Relaxed structures from a DFT study of an O vacancy near the interface of amorphous Al2O3 on amorphous In3GaZn2O8

They can include metastable forms and reference structures, such as a clean host or a free molecule. Learned potentials proposed many of the starting structures, and made any amorphous part.

A periodic cell (Al104Ga20In60O315Zn40, charge +1, net moment 1 μB), relaxed in HSE06:
539
Lattice="11 11 0 -11 11 0 0 0 26.1985" pbc="T T T"
O 7.534 9.444 0.237
O 0.325 10.062 0.227
O 0.338 21.053 0.186
O -3.469 9.478 0.264
In -2.773 3.538 0.369
In -2.74 14.497 0.404
O -5.469 7.195 0.599
O 5.522 7.157 0.613
In 2.595 14.75 0.648
In 2.567 3.739 0.653
Zn -4.109 11.23 0.802
Zn 6.946 11.216 0.789
Zn -7.397 11.342 0.769
Zn 3.59 11.329 0.776
O -1.763 5.174 1.026
Ga -5.263 5.312 1.023
O -1.72 16.137 1.003
Ga -5.268 16.273 1.039
In 3.458 7.459 1.094
O 1.301 7.698 1.149
In -1.626 9.099 1.092
O 5.98 14.198 1.102
In 3.474 18.478 1.106
O 1.326 18.711 1.133
In -1.616 20.081 1.067
O -5.013 14.184 1.164
O 3.864 5.195 1.43
In 0.096 5.992 1.433
O 3.869 16.231 1.411
In 0.131 17.002 1.405
Zn 0.025 2.414 1.608
Zn 0.073 13.439 1.614
O -1.849 2.275 1.695
O -1.798 13.249 1.743
O -7.73 9.686 1.762
O 3.258 9.662 1.757
Zn -9.674 9.725 1.932
O -7.698 13.041 1.929
O 3.288 13.027 1.923
Zn 1.324 9.694 1.966
O 1.027 3.964 2.29
O 1.068 14.997 2.272
O -1.567 7.501 2.418
O 5.858 11.151 2.399
O -1.508 18.465 2.381
O 8.851 10.505 2.543
O -5.144 11.149 2.454
O -2.141 10.489 2.635
O -10.158 11.786 2.557
O 0.862 11.822 2.595
O -4.498 5.659 2.749
Zn -2.561 5.74 2.707
In 5.369 13.137 2.741
O -4.431 16.644 2.713
Zn -2.491 16.698 2.694
In -5.662 13.14 2.809
O 3.892 7.245 3.146
O -7.05 7.27 3.166
Zn 4.069 5.182 3.425
Zn 4.149 16.149 3.413
Zn -2.153 2.733 3.522
Ga -0.652 11.119 3.497
Ga 10.294 11.084 3.512
Ga -8.684 12.521 3.45
Ga 2.36 12.547 3.507
O 0.532 6.485 3.637
In 4.222 9.42 3.607
In -6.729 9.469 3.592
Zn -2.108 13.715 3.568
O 0.611 17.511 3.622
O 0.242 20.443 3.611
O 0.236 9.449 3.653
O -1.597 4.514 4.031
O -3.846 13 3.971
O 7.152 12.967 3.97
O -1.518 15.498 4.032
Ga -0.83 7.729 4.123
O 6.139 8.944 4.113
In 7.224 10.725 4.122
Ga -0.763 18.741 4.085
O -4.855 8.943 4.19
In -3.732 10.704 4.156
O 4.703 14.46 4.16
In 0.601 4.41 4.34
Zn 2.286 7.082 4.296
O 3.481 11.309 4.32
O -7.484 11.377 4.306
O -6.314 14.513 4.269
In 0.68 15.447 4.315
Zn 2.363 18.097 4.313
In 6.462 6.929 4.463
O -0.948 1.523 4.584
In -4.612 6.919 4.584
O -1.032 12.43 4.684
O 2.609 5.247 4.84
O 1.778 2.568 4.871
O 1.726 13.559 4.923
O 2.706 16.262 4.851
O -2.495 7.14 5.025
O -2.433 18.177 4.971
O -8.025 8.706 5.25
O 2.924 8.652 5.246
Zn 1.212 20.492 5.337
Zn 1.177 9.474 5.394
O 8.835 10.228 5.512
In -4.638 13.946 5.629
In 6.234 13.872 5.623
O -4.083 16.026 5.582
O -4.251 5.012 5.678
O -2.342 10.173 5.806
O -0.189 8.096 5.899
O -0.137 19.134 5.88
In -2.134 5.002 6.042
O -4.719 11.488 5.95
O 6.288 11.479 5.985
In -2.003 16.061 6.046
In 3.213 3.783 6.088
O 5.159 6.959 6.107
Zn 4.267 11.471 6.091
Zn -6.718 11.595 6.065
O 0.029 4.774 6.348
In 3.042 14.887 6.281
O 0.151 15.871 6.312
O -5.758 7.092 6.37
In 9.109 12.109 6.432
Zn 1.157 1.572 6.489
In -1.938 12.096 6.559
Zn 1.135 12.518 6.578
O 4.439 13.376 6.626
O -2.934 2.986 6.733
O -9.767 10.669 6.804
O -6.33 13.416 6.79
O -2.879 14.041 6.834
In -2.107 19.47 6.764
In -2.138 8.376 6.899
O 1.281 10.588 6.901
Zn 0.329 6.54 6.996
In 3.904 8.186 7.118
Zn 0.401 17.628 7.058
In -7.125 8.332 7.179
Zn -5.077 16.587 7.17
Zn -5.217 5.513 7.325
O -0.392 1.971 7.491
O -1.689 6.419 7.636
O 4.304 10.198 7.637
O -1.579 17.507 7.609
O 2.17 2.795 7.687
O -6.705 10.396 7.659
O -0.408 12.75 7.687
In -4.55 10.571 7.825
O 2.052 13.813 7.783
O 1.773 7.665 7.89
O 1.801 18.856 7.914
O 4.173 4.821 8.017
O 7.277 8.809 7.984
In 6.418 10.768 8.004
O 4.115 15.732 8.104
O -3.769 8.718 8.218
Ga 0.961 20.578 8.218
Ga 0.992 9.426 8.277
O 8.349 11.594 8.34
O -2.944 11.759 8.451
In 3.968 13.533 8.728
In 0.268 3.331 8.835
O -0.814 9.223 8.818
In -7.067 13.803 8.777
In 7.726 13.794 8.842
O -4.12 16.162 8.793
O -4.241 4.846 8.922
O 5.934 12.721 8.899
In -3.337 13.989 8.93
O -0.761 20.29 8.86
O 4.64 7.796 9.124
In 0.348 14.03 9.129
Zn -2.258 16.718 9.233
Zn -2.468 5.682 9.256
O -6.67 8.193 9.35
Zn 1.91 6.616 9.538
O -1.657 3.923 9.642
O -5.231 13.729 9.74
O -1.583 14.903 9.699
O 1.58 4.597 9.761
In 4.91 5.677 9.768
O -9.176 10.049 9.77
Zn 2.368 18.426 9.769
In 6.705 8.219 9.912
O 1.808 9.732 9.864
In 3.902 9.997 9.866
In -7.114 10.237 9.893
In -1.635 11.13 10.015
O 3.33 12.03 9.99
O -5.037 10.486 10.104
In 9.368 11.164 10.082
In 4.889 16.177 10.089
In -4.409 8.339 10.198
O 6.007 10.182 10.155
O -0.182 1.637 10.331
O -7.613 12.454 10.319
O -2.505 7.254 10.447
Ga -0.839 8.112 10.394
O 1.809 14.788 10.401
O -2.386 18.27 10.445
Ga -0.759 19.17 10.394
O -0.126 12.415 10.461
Zn -9.572 11.739 10.636
Zn 1.548 11.504 10.659
O 4.617 14.242 10.724
O 0.626 18.028 10.657
O 0.446 6.934 10.791
O 7.98 12.66 10.834
Zn -4.791 12.279 10.94
Zn 5.951 12.558 10.904
O 3.268 6.258 11.042
O -2.912 12.561 10.979
O 3.252 17.285 11.05
O -4.981 6.51 11.225
O 6.101 6.559 11.201
O -1.175 9.588 11.512
O -1.091 20.63 11.549
Ga 2.989 13.832 11.588
In -1.678 2.939 11.741
In 1.537 5.16 11.811
In -1.696 13.913 11.89
In 1.429 16.351 11.866
O 3.723 9.517 12.018
O -7.318 9.619 12.049
Zn -3.068 6.324 12.133
Ga -7.55 13.122 12.101
Zn -3.077 17.385 12.159
In -6.536 7.519 12.264
In 4.497 7.493 12.28
O 2.131 12.367 12.326
O -0.002 3.87 12.385
O -0.136 15.034 12.442
O -4.753 8.744 12.489
O -8.959 12 12.476
O 3.144 3.819 12.636
O -2.964 4.473 12.559
O -2.986 15.517 12.604
O 6.207 8.601 12.745
O 5.352 12.23 12.698
O -5.882 12.385 12.716
Zn 5.476 10.356 12.845
Zn -5.688 10.383 12.932
O 2.903 15.154 12.859
O -1.03 1.409 13.326
Ga -1.083 8.987 13.261
Ga -1.097 20.01 13.313
O -2.358 7.619 13.45
O -0.928 12.462 13.384
O -2.312 18.617 13.495
In 2.426 9.395 13.622
Ga 0.897 12.456 13.639
Ga 0.743 1.34 13.707
O 0.593 8.337 13.713
In -8.62 9.482 13.68
O 0.596 19.373 13.735
O 1.053 5.562 13.975
O 3.385 7.468 13.979
O -7.559 7.594 13.985
O 0.892 16.681 14.024
Al 0.014 4.159 14.11
Al -3.449 4.183 14.234
Ga 5.9 13.042 14.22
O -5.309 14.934 14.225
O 5.701 14.89 14.187
Al -0.021 15.216 14.175
Zn 3.825 4.478 14.319
Ga -5.101 13.115 14.283
Al -3.43 15.221 14.275
O -3.302 13.401 14.449
Zn 3.879 15.48 14.377
In -3.875 8.56 14.515
O 1.348 10.922 14.546
O 7.691 13.415 14.533
In 7.122 8.53 14.602
O -4.735 10.49 14.642
O 0.998 2.84 14.727
O 6.368 10.482 14.71
O -9.781 10.888 14.699
O -1.599 9.933 14.786
O 0.974 13.898 14.774
O -1.503 4.506 14.922
Al 0.771 7.018 14.88
O 9.405 9.932 14.857
Al 0.724 18.093 14.96
O -1.546 15.478 15.056
In -1.828 12.089 15.232
In 9.092 12.062 15.239
O -3.696 5.67 15.307
O -3.708 16.685 15.361
O 3.057 9.345 15.686
O -7.932 9.398 15.727
O -0.791 7.213 15.778
Al -7.352 7.646 15.838
Al 3.627 7.606 15.83
O 4.04 5.74 15.87
Al -2.006 5.918 15.891
O -5.346 7.694 15.878
O 5.609 7.659 15.935
O -5.786 12.581 15.941
O 5.243 12.579 15.943
O 4.069 16.788 15.888
O -0.805 18.25 15.876
Al -2.031 16.962 15.974
O 1.905 6.851 16.191
Al -1.215 8.927 16.239
Al 1.836 10.504 16.247
O 1.933 17.894 16.195
O 3.006 3.516 16.267
Al -5.201 5.853 16.349
Al -4.88 11.072 16.297
Al 6.137 11.07 16.326
O 3.025 14.544 16.304
Al -1.247 19.954 16.332
Al 5.762 5.838 16.373
Al -9.187 10.495 16.351
Al 1.223 2.623 16.507
Al 1.243 13.651 16.542
O -2.915 8.504 16.565
O 8.065 8.453 16.629
O -0.615 2.063 16.661
Al 2.362 5.176 16.691
O -0.606 13.066 16.706
Al 2.385 16.208 16.691
O -3.202 11.428 16.756
O 7.821 11.386 16.831
O 0.283 9.699 16.904
O -8.944 12.136 16.916
O 2.065 12.128 16.858
O 0.648 4.293 17.036
Al -6.486 13.88 16.988
Al 4.547 13.877 16.969
O 0.646 15.335 17.042
O 0.27 20.69 16.995
O -5.273 15.174 17.215
O 5.752 15.187 17.197
Al -1.215 3.552 17.422
O -5.509 9.838 17.37
O 5.48 9.831 17.395
Al -1.222 14.59 17.391
O -2.103 5.127 17.469
Al -4.438 8.28 17.452
Al 6.517 8.259 17.487
O -2.113 16.167 17.55
O 3.835 7.733 17.85
O -7.145 7.751 17.848
O -2.965 13.895 17.818
O -4.359 6.424 17.916
O 8.047 13.873 17.854
O -4.395 17.395 17.958
Al -3.722 4.453 18.087
Al -3.745 15.465 18.111
O -8.42 10.245 18.23
O 2.581 10.245 18.189
Al -6.912 9.399 18.338
Al 4.07 9.385 18.337
Al -3.097 12.238 18.33
O 2.536 5.296 18.442
Al 7.907 12.224 18.375
O 2.538 16.321 18.445
O -6.809 13.043 18.476
O 4.2 13.042 18.459
Al 0.819 9.617 18.646
Al -8.472 12.136 18.744
Al 2.537 12.126 18.693
Al 0.82 20.616 18.724
O 1.418 2.578 18.835
O 1.423 13.581 18.758
Al 2.69 6.957 18.943
Al 2.708 17.974 18.95
Al 1.097 4.375 19.094
O 1.313 8.001 19.145
O -4.547 11.62 19.147
Al 1.092 15.388 19.067
O -0.806 3.499 19.203
O 6.788 8.54 19.244
O -4.19 8.557 19.215
O 6.449 11.61 19.171
O -0.803 14.502 19.18
O 1.322 18.998 19.19
O -0.851 9.104 19.269
O -1.679 11.889 19.335
O -0.855 20.099 19.321
O 0.026 5.76 19.444
O 9.325 11.893 19.386
O 0.784 11.214 19.529
Al -0.119 12.857 19.506
O 0.023 16.763 19.456
Al -0.119 1.859 19.571
O -10.217 11.217 19.586
Al -3.801 6.823 19.662
Al -3.812 17.813 19.69
O -3.51 4.771 19.841
Al -0.347 7.451 19.901
O -3.526 15.756 19.868
Al -1.585 16.049 19.948
Al -0.358 18.441 19.926
Al -1.58 5.057 19.963
O -2.089 6.824 20.008
Al -5.935 12.558 19.98
Al 5.058 12.562 19.97
O -2.1 17.816 20.029
O -6.483 9.379 20.128
O 4.5 9.376 20.131
Al -1.533 10.368 20.246
Al -4.638 10.008 20.276
Al 6.348 10.003 20.284
Al 9.461 10.367 20.287
O -7.657 11.891 20.412
O 3.328 11.893 20.387
O 3.406 6.792 20.543
O 3.427 17.794 20.547
O 1.817 4.332 20.91
O -5.078 6.414 20.851
O 5.906 6.41 20.874
O 1.826 15.322 20.888
O -3.044 10.233 21.046
O -5.108 13.856 20.975
O 5.899 13.859 20.963
O 7.941 10.222 21.064
O 0.442 12.913 21.243
O 0.424 1.917 21.302
Al -6.185 7.785 21.292
Al 4.795 7.786 21.286
Al -4.887 15.657 21.324
Al 6.115 15.662 21.313
Al 0.942 11.201 21.436
O -5.439 11.386 21.38
O 5.538 11.391 21.383
O 2.059 9.834 21.545
Al -7.228 10.486 21.484
Al 3.77 10.503 21.471
Al -10.072 11.203 21.5
O -1.19 4.656 21.639
O 0.131 7.443 21.616
O -8.951 9.836 21.553
O -1.188 15.648 21.629
Al 2.923 16.511 21.634
O 0.116 18.439 21.638
Al 2.919 5.519 21.651
O -0.605 10.43 21.72
O 10.379 10.429 21.765
O -4.847 8.814 21.945
O 6.127 8.816 21.954
Al 1.351 3.121 22.101
Al 1.352 14.108 22.075
O 4.336 4.595 22.218
O 4.34 15.59 22.206
Al -4.51 12.703 22.304
Al 6.482 12.698 22.298
Al 1.671 8.167 22.391
Al 1.671 19.165 22.386
Al 0.08 5.776 22.529
Al 0.083 16.763 22.52
O -7.396 8.3 22.571
O 3.592 8.264 22.583
Al -3.465 9.604 22.637
Al 7.515 9.585 22.648
O -2.854 13.309 22.695
O 8.141 13.301 22.691
O -3.845 4.87 22.824
O 1.855 6.318 22.809
O -3.846 15.862 22.834
O 1.864 17.315 22.79
Al -2.211 4.106 22.978
O -8.263 13.438 23.02
O 2.735 13.42 23.004
Al -2.201 15.113 22.982
O 0.607 4.066 23.34
O -7.042 10.938 23.288
O 3.946 10.917 23.283
O 0.613 15.051 23.323
Al -0.569 10.023 23.417
O -9.997 11.429 23.445
O 0.984 11.424 23.423
Al -0.604 20.978 23.445
O -2.046 8.929 23.451
Al -6.877 14.414 23.522
Al 4.118 14.404 23.506
O -2.075 19.889 23.469
O -3.99 11.103 23.555
O 6.995 11.085 23.558
O -5.441 13.388 23.693
O 5.557 13.388 23.68
O -1.216 5.916 23.764
O -1.218 16.881 23.763
O 0.708 8.815 23.861
Al -8.366 11.88 23.885
Al 2.616 11.859 23.872
O 0.71 19.808 23.855
O 4.96 6.425 24.109
O -6.023 6.466 24.059
Al -4.477 5.794 24.221
Al -6.891 7.929 24.204
Al 4.092 7.892 24.213
Al -4.494 16.748 24.242
Al -5.609 10.828 24.331
Al 5.376 10.788 24.33
Al -2.476 12.515 24.258
Al 8.515 12.502 24.251
Al -1.788 7.413 24.403
Al -1.8 18.369 24.416
O -1.685 3.368 24.597
O -1.192 11.327 24.565
O 9.801 11.315 24.56
O -1.675 14.357 24.602
O -3.486 7.158 24.815
O -5.649 9.125 24.801
O 5.34 9.085 24.803
O -3.49 18.095 24.85
Al 0.049 3.83 24.968
Al 0.06 14.828 24.96
Al 0.512 0.592 25.343
O -7.01 14.39 25.307
O 3.992 14.381 25.29
O 2.79 19.06 25.346
O 2.769 8.04 25.353
Al 0.504 11.592 25.362
O 2.321 11.6 25.548
O -4.406 4.676 25.587
Al 0.966 8.405 25.627
O -8.668 11.628 25.56
O 7.431 12.786 25.635
Al 5.65 13.543 25.577
Al -5.328 13.596 25.597
O -4.436 15.589 25.584
Al 0.987 19.404 25.614
O -3.557 12.79 25.654
O -0.793 7.796 25.797
Al -4.493 8.235 25.807
Al 6.496 8.196 25.815
O 5.156 11.74 25.814
O -5.828 11.767 25.829
O -0.774 18.772 25.783
O 0.415 2.307 25.852
O 0.426 13.31 25.858
O 1 4.913 25.987
O 1.025 15.914 25.963
